Relaxed point defects in C17H23 (P-3)

Each is one defect in a periodic cell, named by the atoms that it adds and removes. Nearby atoms may have rearranged, and its site needn't be the most stable one. Unless it was free, the lattice is the bulk crystal's, which may come from another functional.

B in place of one C atom (BC135H184, atomic moments summing to 0.8 μB), relaxed in r2SCAN+rVV10:
320
Lattice="8.715 0 0 4.3575 7.5474 0 0 0 41.2405" pbc="T T T"
C 4.357 0 0.769
B 8.702 0.012 0.758
C 2.174 1.255 0.769
C 6.53 1.27 0.772
C 4.352 2.515 0.769
C 8.705 2.526 0.772
C 2.177 3.773 0.769
C 6.533 3.777 0.769
C 4.351 5.027 0.774
C 8.715 5.036 0.769
C 6.54 6.293 0.774
C 10.894 6.29 0.769
C 3.638 1.252 1.288
C 7.976 1.284 1.305
C 1.45 2.508 1.287
C 5.806 2.514 1.287
C 3.631 3.76 1.287
C 7.992 3.777 1.286
C 5.812 5.028 1.289
C 10.17 5.024 1.288
C 3.624 6.245 1.312
C 8.002 6.283 1.288
C 5.856 7.533 1.312
C 10.176 7.545 1.287
C 3.633 1.253 2.836
C 7.983 1.266 2.843
C 1.452 2.511 2.834
C 5.81 2.515 2.836
C 3.631 3.768 2.836
C 7.989 3.773 2.836
C 5.811 5.029 2.836
C 10.169 5.027 2.836
C 3.628 6.277 2.844
C 7.992 6.287 2.836
C 5.82 7.543 2.843
C 10.17 7.544 2.834
C 0.728 1.254 3.327
C 5.088 1.254 3.324
C 2.906 2.508 3.324
C 7.261 2.518 3.338
C 5.083 3.769 3.325
C 9.441 3.768 3.324
C 2.904 5.018 3.34
C 7.266 5.029 3.325
C 5.087 6.282 3.331
C 9.446 6.284 3.325
C 7.274 7.542 3.339
C 11.622 7.543 3.327
H 0.734 1.261 4.434
H 5.088 1.254 4.43
H 2.906 2.506 4.43
H 7.249 2.538 4.444
H 5.083 3.77 4.431
H 9.442 3.768 4.43
H 2.894 5.001 4.446
H 7.265 5.03 4.431
H 5.092 6.275 4.437
H 9.448 6.283 4.43
H 7.292 7.541 4.445
H 11.612 7.542 4.434
H 1.02 0.01 6.733
H 5.383 0.009 6.729
H 6.013 2.891 6.746
H 10.371 2.882 6.739
H 3.198 3.779 6.736
H 7.553 3.789 6.737
H 8.2 6.658 6.744
H 12.551 6.661 6.743
H 3.835 0.893 6.769
H 8.188 0.896 6.768
H 6.006 4.675 6.766
H 10.366 4.666 6.771
C 8.711 0.001 7.113
C 6.529 3.78 7.115
C 10.888 3.769 7.114
C 8.718 7.546 7.112
H 2.187 3.75 8.203
H 6.542 3.768 8.204
H 4.369 7.533 8.203
H 8.737 7.531 8.201
H 5.154 1.845 9.711
H 9.508 1.845 9.711
H 3.4 2.146 9.694
H 7.755 2.149 9.693
H 4.538 3.514 9.679
H 8.895 3.516 9.679
H 7.333 5.619 9.712
H 11.69 5.616 9.711
H 5.58 5.924 9.693
H 9.936 5.92 9.695
H 6.721 7.29 9.677
H 11.077 7.286 9.677
C 4.361 2.508 10.06
C 8.716 2.509 10.06
C 6.541 6.285 10.06
C 10.898 6.28 10.06
H 4.354 2.526 11.149
H 8.709 2.527 11.149
H 6.533 6.304 11.149
H 10.892 6.299 11.149
H 1.397 0.588 12.696
H 5.755 0.587 12.696
H 3.144 0.93 12.674
H 7.502 0.93 12.675
H 1.974 2.272 12.703
H 6.332 2.271 12.704
H 3.577 4.361 12.696
H 7.934 4.361 12.696
H 5.324 4.704 12.674
H 9.681 4.704 12.674
H 4.154 6.045 12.704
H 8.511 6.045 12.703
C 2.177 1.26 13.057
C 6.535 1.259 13.057
C 4.357 5.033 13.057
C 8.714 5.033 13.056
H 6.55 1.249 14.146
H 2.193 1.25 14.146
H 4.372 5.023 14.146
H 8.729 5.023 14.145
H 4.588 0.989 15.707
H 8.946 0.989 15.706
H 2.942 3.065 15.743
H 7.3 3.064 15.743
H 5.563 3.452 15.712
H 9.92 3.452 15.711
H 6.767 4.762 15.706
H 11.124 4.763 15.706
H 5.121 6.838 15.743
H 9.478 6.838 15.743
H 7.741 7.226 15.712
H 12.099 7.226 15.712
C 2.18 3.766 16.085
C 6.538 3.766 16.085
C 4.359 7.54 16.086
C 8.716 7.54 16.086
H 4.343 0.011 17.175
H 8.701 0.011 17.174
H 6.523 3.784 17.174
H 10.879 3.785 17.174
H 3.488 1.958 18.702
H 7.846 1.957 18.703
H 5.263 2.054 18.69
H 9.621 2.053 18.69
H 4.293 3.543 18.697
H 8.65 3.543 18.697
H 5.667 5.731 18.703
H 10.025 5.73 18.703
H 7.443 5.827 18.691
H 11.8 5.827 18.69
H 6.471 7.316 18.698
H 10.829 7.316 18.698
C 4.35 2.518 19.064
C 8.708 2.517 19.065
C 6.529 6.291 19.065
C 10.887 6.291 19.065
H 4.357 2.518 20.154
H 8.716 2.517 20.155
H 6.537 6.29 20.155
H 10.894 6.29 20.155
H 2.175 1.258 21.078
H 6.532 1.258 21.078
H 4.353 5.032 21.079
H 8.711 5.032 21.079
C 2.183 1.258 22.168
C 6.54 1.258 22.167
C 4.362 5.032 22.169
C 8.719 5.032 22.169
H 2.243 0.233 22.536
H 6.6 0.233 22.535
H 1.27 1.721 22.543
H 5.627 1.721 22.543
H 3.045 1.819 22.529
H 7.402 1.819 22.528
H 4.421 4.006 22.536
H 8.779 4.007 22.537
H 3.449 5.495 22.544
H 7.806 5.495 22.545
H 5.224 5.593 22.53
H 9.581 5.593 22.53
H 2.19 3.763 24.062
H 6.548 3.763 24.062
H 4.369 7.538 24.061
H 8.727 7.538 24.063
C 4.356 0.008 25.152
C 8.713 0.008 25.15
C 6.534 3.781 25.151
C 10.892 3.782 25.151
H 0.972 0.325 25.523
H 5.33 0.325 25.525
H 3.592 0.707 25.496
H 7.949 0.707 25.495
H 1.95 2.784 25.531
H 6.308 2.784 25.53
H 3.151 4.098 25.524
H 7.509 4.097 25.523
H 5.771 4.48 25.495
H 10.128 4.481 25.495
H 4.129 6.558 25.53
H 8.487 6.558 25.531
H 4.344 2.525 27.094
H 8.7 2.525 27.095
H 6.522 6.299 27.094
H 10.88 6.298 27.094
C 4.359 2.515 28.183
C 8.716 2.515 28.184
C 6.537 6.289 28.184
C 10.895 6.288 28.184
H 4.562 1.503 28.536
H 8.919 1.503 28.537
H 5.138 3.187 28.544
H 9.495 3.187 28.544
H 6.741 5.277 28.537
H 11.098 5.276 28.537
H 7.317 6.961 28.544
H 11.674 6.96 28.544
H 3.392 2.844 28.566
H 7.749 2.843 28.566
H 5.57 6.617 28.566
H 9.928 6.617 28.566
H 2.183 1.248 30.095
H 6.539 1.245 30.095
H 4.363 5.019 30.094
H 8.719 5.02 30.095
C 2.176 1.266 31.184
C 6.531 1.264 31.184
C 4.355 5.037 31.183
C 8.712 5.039 31.184
H 3.138 1.628 31.55
H 7.493 1.626 31.55
H 1.384 1.93 31.534
H 5.739 1.928 31.532
H 5.317 5.399 31.549
H 9.673 5.401 31.55
H 3.563 5.701 31.532
H 7.918 5.701 31.534
H 1.999 0.26 31.566
H 6.354 0.258 31.566
H 4.178 4.031 31.564
H 8.536 4.032 31.566
H 4.34 0.014 33.042
H 8.705 0.013 33.034
H 6.528 3.782 33.041
H 10.886 3.795 33.041
C 2.186 3.777 34.13
C 6.543 3.769 34.13
C 4.363 7.545 34.124
C 8.716 7.545 34.131
H 0.523 0.886 34.494
H 4.877 0.886 34.501
H 2.708 2.88 34.473
H 7.066 2.874 34.477
H 5.519 3.76 34.509
H 9.876 3.766 34.509
H 2.703 4.663 34.504
H 7.06 4.657 34.499
H 4.887 6.65 34.468
H 9.241 6.65 34.474
H 7.693 7.535 34.514
H 12.055 7.536 34.504
H 1.463 0.001 36.8
H 5.792 0.002 36.799
H 3.63 1.262 36.809
H 7.982 1.27 36.799
H 5.808 2.517 36.808
H 10.176 2.533 36.799
H 3.632 3.775 36.809
H 7.99 3.777 36.809
H 5.818 5.018 36.8
H 10.165 5.035 36.808
H 7.988 6.289 36.809
H 12.34 6.281 36.8
C 1.454 0.002 37.907
C 5.805 0.002 37.905
C 3.63 1.26 37.915
C 7.987 1.262 37.905
C 5.809 2.517 37.915
C 10.169 2.522 37.905
C 3.632 3.775 37.915
C 7.989 3.776 37.915
C 5.812 5.029 37.907
C 10.167 5.034 37.914
C 7.988 6.29 37.915
C 12.345 6.289 37.907
C 2.905 0.002 38.403
C 7.256 0.002 38.39
C 5.083 1.259 38.403
C 9.444 1.266 38.39
C 2.904 2.518 38.403
C 7.262 2.517 38.402
C 5.083 3.774 38.403
C 9.441 3.776 38.403
C 7.262 5.033 38.403
C 11.619 5.033 38.403
C 5.087 6.285 38.391
C 9.44 6.291 38.403
C 7.262 0.004 39.935
C 9.437 1.26 39.934
C 5.081 6.294 39.937
C 2.902 0.002 39.952
C 5.083 1.26 39.951
C 2.902 2.517 39.951
C 7.261 2.518 39.951
C 5.082 3.777 39.952
C 9.44 3.775 39.951
C 7.261 5.035 39.952
C 11.62 5.035 39.952
C 9.442 6.293 39.951
C 4.361 7.546 40.429
C 4.36 0 40.469
C 2.176 1.255 40.468
C 6.539 1.257 40.468
C 4.356 2.515 40.468
C 8.713 2.513 40.468
C 2.177 3.772 40.469
C 6.536 3.775 40.469
C 4.357 5.033 40.469
C 8.717 5.032 40.468
C 6.535 6.291 40.468
C 10.898 6.291 40.468

B in place of one C atom (BC135H184, charge -1), relaxed in r2SCAN+rVV10:
320
Lattice="8.715 0 0 4.3575 7.5474 0 0 0 41.2405" pbc="T T T"
B 0 -0.001 0.772
C 2.188 1.253 0.776
C 6.535 1.267 0.777
C 4.358 2.515 0.773
C 8.707 2.521 0.777
C 2.177 3.769 0.771
C 6.535 3.776 0.771
C 4.349 5.025 0.776
C 8.715 5.031 0.773
C 6.546 6.293 0.776
C 10.892 6.278 0.776
C 8.719 7.547 0.771
C 1.487 0.001 1.298
C 5.813 0 1.282
C 3.637 1.262 1.281
C 7.971 1.288 1.298
C 5.803 2.52 1.281
C 10.165 2.513 1.283
C 3.629 3.767 1.281
C 7.987 3.781 1.281
C 5.807 5.036 1.282
C 10.16 5.028 1.281
C 7.994 6.287 1.281
C 12.327 6.26 1.298
C 1.464 0.001 2.84
C 5.811 0.001 2.832
C 3.633 1.258 2.834
C 7.981 1.269 2.84
C 5.808 2.519 2.834
C 10.165 2.515 2.832
C 3.628 3.772 2.834
C 7.986 3.776 2.834
C 5.808 5.034 2.832
C 10.165 5.03 2.834
C 7.99 6.291 2.834
C 12.339 6.28 2.84
C 2.91 0.002 3.332
C 7.26 0.002 3.321
C 5.084 1.261 3.319
C 9.439 1.26 3.321
C 2.903 2.515 3.319
C 7.257 2.523 3.332
C 5.079 3.776 3.319
C 9.437 3.774 3.319
C 7.261 5.036 3.319
C 11.614 5.027 3.332
C 5.082 6.291 3.32
C 9.441 6.29 3.319
H 2.933 0.002 4.441
H 7.25 0.001 4.431
H 5.085 1.262 4.427
H 9.445 1.268 4.431
H 2.904 2.513 4.427
H 7.246 2.543 4.441
H 5.078 3.778 4.427
H 9.435 3.773 4.427
H 7.26 5.038 4.427
H 11.603 5.008 4.441
H 5.087 6.282 4.43
H 9.443 6.288 4.427
H 1.018 0.009 6.735
H 5.383 0.009 6.736
H 6.016 2.892 6.747
H 10.374 2.882 6.742
H 3.196 3.778 6.741
H 7.552 3.788 6.741
H 8.203 6.659 6.748
H 12.554 6.661 6.742
H 3.838 0.891 6.77
H 8.189 0.892 6.764
H 6.008 4.671 6.764
H 10.367 4.661 6.77
C 8.711 0 7.119
C 6.529 3.78 7.121
C 10.888 3.767 7.121
C 8.719 7.546 7.122
H 2.184 3.751 8.211
H 6.539 3.77 8.211
H 4.366 7.534 8.209
H 8.735 7.533 8.212
H 5.157 1.855 9.685
H 9.51 1.854 9.683
H 3.403 2.145 9.672
H 7.757 2.147 9.669
H 4.531 3.518 9.66
H 8.888 3.518 9.659
H 7.335 5.629 9.686
H 11.693 5.625 9.683
H 5.582 5.922 9.671
H 9.94 5.918 9.672
H 6.713 7.294 9.659
H 11.07 7.29 9.658
C 4.361 2.51 10.042
C 8.716 2.511 10.039
C 6.541 6.287 10.041
C 10.899 6.282 10.04
H 4.356 2.524 11.131
H 8.71 2.524 11.129
H 6.535 6.301 11.13
H 10.895 6.297 11.13
H 1.397 0.59 12.678
H 5.755 0.59 12.678
H 3.144 0.928 12.662
H 7.502 0.927 12.663
H 1.978 2.272 12.684
H 6.336 2.271 12.685
H 3.576 4.364 12.678
H 7.934 4.364 12.677
H 5.323 4.701 12.662
H 9.681 4.701 12.661
H 4.157 6.045 12.685
H 8.515 6.045 12.684
C 2.177 1.26 13.042
C 6.535 1.259 13.042
C 4.356 5.033 13.042
C 8.714 5.034 13.041
H 2.188 1.253 14.131
H 6.545 1.252 14.131
H 4.368 5.025 14.131
H 8.725 5.025 14.13
H 4.579 0.996 15.696
H 8.937 0.996 15.695
H 2.945 3.074 15.722
H 7.303 3.074 15.721
H 5.562 3.45 15.696
H 9.919 3.45 15.697
H 6.759 4.769 15.695
H 11.116 4.77 15.696
H 5.124 6.848 15.721
H 9.481 6.848 15.721
H 7.74 7.224 15.697
H 12.098 7.224 15.696
C 2.178 3.769 16.07
C 6.537 3.769 16.069
C 4.357 7.542 16.069
C 8.715 7.543 16.07
H 4.345 0.007 17.159
H 8.702 0.007 17.158
H 6.525 3.781 17.159
H 10.881 3.781 17.159
H 3.482 1.963 18.696
H 5.26 2.046 18.686
H 7.84 1.962 18.698
H 9.618 2.045 18.687
H 4.299 3.544 18.69
H 8.656 3.543 18.692
H 5.662 5.735 18.698
H 10.019 5.734 18.698
H 7.439 5.819 18.688
H 11.797 5.819 18.688
H 6.478 7.316 18.693
H 10.835 7.316 18.693
C 4.349 2.517 19.059
C 8.707 2.516 19.06
C 6.528 6.29 19.06
C 10.886 6.289 19.061
H 4.355 2.519 20.149
H 8.713 2.517 20.151
H 6.534 6.29 20.151
H 10.892 6.289 20.151
H 2.177 1.258 21.083
H 6.534 1.258 21.082
H 4.356 5.032 21.084
H 8.714 5.033 21.085
C 2.184 1.259 22.174
C 6.541 1.259 22.172
C 4.363 5.034 22.175
C 8.72 5.034 22.175
H 2.235 0.233 22.542
H 6.592 0.233 22.54
H 1.272 1.73 22.546
H 5.629 1.729 22.545
H 3.05 1.815 22.535
H 7.407 1.816 22.533
H 4.414 4.007 22.542
H 8.772 4.008 22.543
H 3.451 5.504 22.547
H 7.808 5.504 22.548
H 5.229 5.589 22.536
H 9.587 5.59 22.537
H 2.19 3.768 24.084
H 6.547 3.767 24.084
H 4.367 7.542 24.084
H 8.726 7.543 24.086
C 4.358 0.007 25.175
C 8.714 0.007 25.174
C 6.536 3.779 25.173
C 10.894 3.78 25.174
H 0.973 0.328 25.545
H 5.331 0.328 25.547
H 3.589 0.699 25.525
H 7.946 0.698 25.524
H 1.96 2.778 25.548
H 6.318 2.778 25.548
H 3.153 4.101 25.545
H 7.51 4.101 25.545
H 5.768 4.471 25.523
H 10.126 4.472 25.523
H 4.139 6.552 25.548
H 8.497 6.552 25.549
H 4.348 2.523 27.112
H 8.705 2.523 27.113
H 6.527 6.296 27.113
H 10.885 6.296 27.113
C 4.359 2.514 28.202
C 8.717 2.514 28.202
C 6.538 6.288 28.202
C 10.896 6.288 28.202
H 4.558 1.502 28.558
H 8.916 1.503 28.559
H 3.392 2.846 28.581
H 7.749 2.846 28.582
H 5.139 3.184 28.566
H 9.496 3.185 28.566
H 6.737 5.276 28.559
H 11.094 5.276 28.559
H 5.571 6.62 28.582
H 9.928 6.62 28.582
H 7.318 6.958 28.566
H 11.675 6.958 28.566
H 6.537 1.248 30.119
H 2.182 1.251 30.12
H 4.362 5.022 30.119
H 8.717 5.023 30.12
C 2.177 1.264 31.209
C 6.532 1.262 31.209
C 4.357 5.034 31.208
C 8.712 5.036 31.209
H 2.007 0.255 31.589
H 6.362 0.254 31.59
H 3.135 1.629 31.578
H 7.491 1.627 31.578
H 1.382 1.919 31.567
H 5.737 1.918 31.566
H 4.186 4.026 31.588
H 8.543 4.028 31.59
H 5.315 5.399 31.578
H 9.671 5.402 31.578
H 3.562 5.691 31.566
H 7.917 5.691 31.566
H 4.344 0.012 33.037
H 8.708 0.012 33.029
H 6.532 3.781 33.037
H 10.889 3.793 33.036
C 0.006 -0.001 34.119
C 2.186 3.777 34.126
C 6.543 3.77 34.127
C 8.716 7.546 34.127
H 0.52 0.886 34.495
H 4.874 0.886 34.502
H 2.707 2.884 34.478
H 7.065 2.878 34.483
H 5.52 3.761 34.508
H 9.878 3.767 34.507
H 2.7 4.663 34.505
H 7.057 4.657 34.502
H 4.885 6.655 34.473
H 9.239 6.654 34.479
H 7.695 7.537 34.512
H 12.056 7.537 34.502
H 3.632 1.258 36.809
H 7.984 1.266 36.801
H 1.463 2.527 36.8
H 5.81 2.51 36.81
H 3.636 3.77 36.81
H 7.994 3.771 36.81
H 5.82 5.015 36.8
H 10.167 5.031 36.81
H 3.627 6.276 36.801
H 7.99 6.284 36.809
H 5.824 7.544 36.801
H 10.153 7.544 36.8
C 3.633 1.255 37.918
C 7.99 1.257 37.91
C 1.457 2.516 37.91
C 5.812 2.512 37.918
C 3.634 3.77 37.918
C 7.992 3.771 37.918
C 5.814 5.025 37.909
C 10.169 5.029 37.918
C 3.632 6.285 37.91
C 7.99 6.285 37.918
C 5.814 7.544 37.91
C 10.166 7.544 37.909
C 0.731 1.262 38.392
C 5.084 1.255 38.404
C 2.906 2.514 38.404
C 7.264 2.514 38.404
C 5.085 3.771 38.404
C 9.443 3.772 38.404
C 2.906 5.029 38.404
C 7.264 5.029 38.404
C 5.088 6.282 38.392
C 9.442 6.288 38.404
C 7.264 7.545 38.404
C 11.614 7.545 38.392
C 0.725 1.252 39.941
C 5.083 6.291 39.941
C 11.625 7.545 39.941
C 5.087 1.256 39.955
C 2.905 2.512 39.955
C 7.264 2.513 39.955
C 5.084 3.773 39.955
C 9.441 3.77 39.955
C 2.906 5.03 39.955
C 7.262 5.031 39.955
C 9.444 6.287 39.955
C 7.263 7.545 39.955
C 4.358 7.547 40.428
C 4.359 -0.001 40.467
C 2.177 1.255 40.468
C 6.539 1.256 40.468
C 4.357 2.515 40.467
C 8.714 2.512 40.468
C 2.178 3.772 40.468
C 6.535 3.774 40.468
C 4.357 5.034 40.468
C 8.715 5.031 40.467
C 6.534 6.291 40.468
C 10.896 6.29 40.468

B in place of one C atom (BC135H184, charge +1), relaxed in r2SCAN+rVV10:
320
Lattice="8.715 0 0 4.3575 7.5474 0 0 0 41.2405" pbc="T T T"
C 4.343 0.002 0.771
C 8.696 0.006 0.754
C 2.166 1.265 0.762
C 6.52 1.26 0.759
C 4.347 2.526 0.755
C 8.703 2.518 0.758
C 6.526 3.778 0.76
C 10.885 3.778 0.758
C 4.351 5.038 0.759
C 8.704 5.034 0.761
C 6.528 6.295 0.77
C 10.88 6.293 0.76
C 3.626 1.252 1.3
C 7.983 1.252 1.282
C 1.449 2.511 1.285
C 5.802 2.508 1.285
C 3.628 3.77 1.282
C 7.984 3.764 1.284
C 5.808 5.027 1.288
C 10.166 5.025 1.284
C 3.632 6.286 1.284
C 7.989 6.278 1.303
C 5.809 7.544 1.299
C 10.162 7.541 1.289
C 1.399 0.017 2.814
C 3.623 1.3 2.82
C 7.965 1.257 2.817
C 5.797 2.517 2.82
C 10.158 2.516 2.824
C 3.629 3.786 2.819
C 7.98 3.76 2.822
C 5.81 5.032 2.828
C 10.168 5.027 2.823
C 7.993 6.26 2.842
C 12.334 6.293 2.819
C 10.152 7.54 2.828
C 5.078 1.24 3.333
C 9.432 1.248 3.322
C 2.91 2.517 3.322
C 7.257 2.497 3.32
C 5.082 3.764 3.322
C 9.442 3.76 3.322
C 2.914 5.024 3.321
C 7.273 4.998 3.328
C 5.095 6.281 3.33
C 9.455 6.26 3.33
C 11.62 7.538 3.321
B 7.283 7.511 3.453
H 5.078 1.246 4.433
H 9.423 1.242 4.422
H 2.914 2.522 4.423
H 7.256 2.497 4.422
H 5.082 3.764 4.424
H 9.441 3.762 4.424
H 2.913 5.024 4.423
H 7.266 4.993 4.429
H 5.084 6.285 4.43
H 9.459 6.264 4.431
H 11.62 7.537 4.423
H 7.253 7.531 4.664
H 5.377 7.545 6.628
H 8.184 0.894 6.682
H 1.678 2.879 6.669
H 6.007 2.879 6.668
H 3.22 3.789 6.67
H 7.567 3.761 6.67
H 6.026 4.672 6.681
H 10.375 4.672 6.686
H 12.539 6.651 6.664
H 5.526 0.009 6.776
H 3.968 0.892 6.825
H 8.334 6.659 6.809
C 2.188 3.777 7.029
C 6.534 3.767 7.027
C 4.354 7.542 7.012
C 4.503 0.001 7.163
H 2.193 3.768 8.118
H 6.537 3.759 8.116
H 4.38 7.531 8.101
H 8.895 7.539 8.251
H 6.704 7.298 9.645
H 5.179 1.892 9.712
H 9.523 1.861 9.67
H 3.413 2.149 9.683
H 7.758 2.13 9.661
H 8.873 3.524 9.651
H 4.52 3.55 9.679
H 7.344 5.632 9.674
H 11.738 5.616 9.717
H 5.58 5.911 9.66
H 9.973 5.884 9.718
H 11.088 7.279 9.704
C 8.716 2.509 10.019
C 6.54 6.286 10.019
C 4.365 2.536 10.05
C 10.933 6.262 10.072
H 8.713 2.52 11.108
H 4.35 2.552 11.139
H 6.533 6.302 11.108
H 10.935 6.271 11.161
H 1.386 0.597 12.695
H 5.746 0.599 12.695
H 3.142 0.912 12.68
H 7.502 0.913 12.683
H 1.991 2.276 12.7
H 6.352 2.276 12.701
H 3.568 4.377 12.71
H 7.92 4.369 12.695
H 5.326 4.685 12.691
H 9.677 4.681 12.683
H 8.529 6.047 12.697
H 4.18 6.053 12.715
C 2.176 1.259 13.052
C 6.536 1.26 13.054
C 4.362 5.035 13.066
C 8.711 5.03 13.052
H 2.187 1.252 14.141
H 6.544 1.253 14.142
H 8.719 5.027 14.141
H 4.376 5.027 14.155
H 4.569 1.001 15.73
H 8.927 1.002 15.729
H 2.95 3.082 15.748
H 7.308 3.082 15.75
H 5.562 3.442 15.736
H 9.919 3.444 15.734
H 6.748 4.774 15.73
H 11.105 4.774 15.728
H 7.74 7.217 15.736
H 12.099 7.218 15.735
H 5.129 6.857 15.75
H 9.486 6.855 15.75
C 2.178 3.77 16.099
C 6.537 3.77 16.101
C 4.358 7.545 16.101
C 8.715 7.544 16.101
H 4.351 0.007 17.19
H 8.708 0.008 17.19
H 6.531 3.78 17.19
H 10.887 3.781 17.188
H 3.491 1.959 18.708
H 7.849 1.959 18.709
H 5.268 2.052 18.702
H 9.626 2.052 18.703
H 4.299 3.544 18.706
H 8.657 3.544 18.708
H 5.67 5.732 18.709
H 10.028 5.732 18.707
H 7.447 5.826 18.703
H 11.805 5.826 18.701
H 6.477 7.318 18.707
H 10.835 7.318 18.706
C 4.354 2.517 19.072
C 8.712 2.518 19.073
C 6.533 6.291 19.073
C 10.89 6.291 19.071
H 4.358 2.517 20.162
H 8.715 2.516 20.163
H 6.536 6.29 20.163
H 10.894 6.29 20.161
H 2.177 1.258 21.081
H 6.534 1.258 21.08
H 4.355 5.032 21.08
H 8.713 5.032 21.081
C 2.181 1.257 22.17
C 6.537 1.257 22.17
C 4.359 5.031 22.17
C 8.717 5.031 22.17
H 2.236 0.23 22.536
H 6.592 0.23 22.535
H 1.266 1.723 22.54
H 5.623 1.723 22.54
H 3.043 1.816 22.534
H 7.4 1.816 22.534
H 4.414 4.004 22.535
H 8.772 4.005 22.535
H 3.444 5.496 22.54
H 7.802 5.497 22.54
H 5.221 5.59 22.534
H 9.579 5.59 22.534
H 2.183 3.767 24.054
H 6.541 3.767 24.053
H 4.362 7.541 24.053
H 8.72 7.541 24.058
C 4.356 0.004 25.147
C 8.713 0.004 25.142
C 6.535 3.778 25.143
C 10.892 3.778 25.143
H 0.973 0.331 25.507
H 5.33 0.331 25.512
H 3.584 0.692 25.498
H 7.942 0.692 25.493
H 1.966 2.773 25.513
H 6.324 2.773 25.513
H 3.151 4.105 25.507
H 7.509 4.105 25.507
H 5.763 4.466 25.493
H 10.12 4.465 25.493
H 4.145 6.547 25.513
H 8.502 6.547 25.518
H 4.348 2.522 27.098
H 8.705 2.521 27.099
H 6.526 6.295 27.099
H 10.884 6.294 27.098
C 4.358 2.516 28.187
C 8.715 2.516 28.188
C 6.536 6.289 28.188
C 10.894 6.289 28.187
H 4.541 1.499 28.54
H 8.899 1.499 28.541
H 5.149 3.177 28.544
H 9.507 3.177 28.544
H 6.72 5.273 28.541
H 11.078 5.272 28.54
H 7.328 6.95 28.544
H 11.686 6.95 28.543
H 3.392 2.864 28.559
H 7.75 2.864 28.559
H 5.571 6.638 28.559
H 9.929 6.638 28.558
H 2.179 1.252 30.119
H 6.536 1.252 30.119
H 4.358 5.026 30.119
H 8.715 5.026 30.119
C 2.176 1.263 31.207
C 6.534 1.263 31.207
C 4.355 5.037 31.207
C 8.712 5.037 31.207
H 2.019 0.248 31.576
H 6.377 0.248 31.576
H 3.135 1.642 31.565
H 7.493 1.642 31.565
H 1.37 1.911 31.558
H 5.727 1.911 31.557
H 4.198 4.021 31.576
H 8.555 4.021 31.576
H 5.314 5.415 31.565
H 9.671 5.415 31.565
H 3.549 5.685 31.558
H 7.906 5.685 31.558
H 4.347 0.013 33.102
H 8.704 0.014 33.102
H 6.525 3.787 33.103
H 10.883 3.787 33.102
C 4.356 0.003 34.191
C 8.713 0.003 34.191
C 6.535 3.776 34.192
C 10.892 3.777 34.19
H 2.699 2.878 34.533
H 7.056 2.878 34.534
H 4.877 6.652 34.534
H 9.235 6.651 34.533
H 0.518 0.895 34.551
H 4.876 0.895 34.551
H 5.504 3.771 34.556
H 9.862 3.772 34.555
H 2.697 4.669 34.551
H 7.055 4.668 34.552
H 7.683 7.545 34.555
H 12.04 7.545 34.556
H 1.445 0.005 36.804
H 5.798 0.006 36.805
H 3.622 1.261 36.805
H 7.979 1.264 36.804
H 5.8 2.521 36.804
H 10.158 2.522 36.802
H 3.62 3.78 36.803
H 7.977 3.781 36.804
H 5.801 5.039 36.804
H 10.157 5.039 36.804
H 7.978 6.297 36.806
H 12.338 6.296 36.804
C 1.444 0.006 37.908
C 5.799 0.006 37.908
C 3.621 1.264 37.908
C 7.979 1.264 37.907
C 5.8 2.521 37.907
C 10.158 2.522 37.905
C 3.622 3.78 37.907
C 7.979 3.78 37.907
C 5.8 5.038 37.907
C 10.157 5.038 37.908
C 7.978 6.295 37.91
C 12.337 6.295 37.907
C 2.896 0.004 38.402
C 7.253 0.004 38.398
C 5.074 1.262 38.4
C 9.433 1.262 38.398
C 2.895 2.52 38.399
C 7.253 2.52 38.399
C 5.074 3.778 38.398
C 9.432 3.778 38.398
C 7.253 5.036 38.401
C 11.61 5.036 38.398
C 5.075 6.294 38.4
C 9.432 6.294 38.402
C 2.894 0.006 39.948
C 7.249 0.006 39.943
C 5.071 1.264 39.946
C 9.43 1.265 39.943
C 2.894 2.523 39.943
C 7.251 2.522 39.944
C 5.074 3.782 39.943
C 9.431 3.78 39.943
C 7.252 5.039 39.946
C 11.61 5.038 39.944
C 5.074 6.297 39.945
C 9.429 6.296 39.947
C 4.349 0.001 40.472
C 8.709 0.002 40.464
C 2.172 1.259 40.467
C 6.528 1.258 40.465
C 4.348 2.517 40.465
C 8.707 2.517 40.463
C 6.528 3.774 40.465
C 10.886 3.775 40.464
C 4.351 5.034 40.464
C 8.708 5.031 40.466
C 6.529 6.291 40.471
C 10.887 6.291 40.465
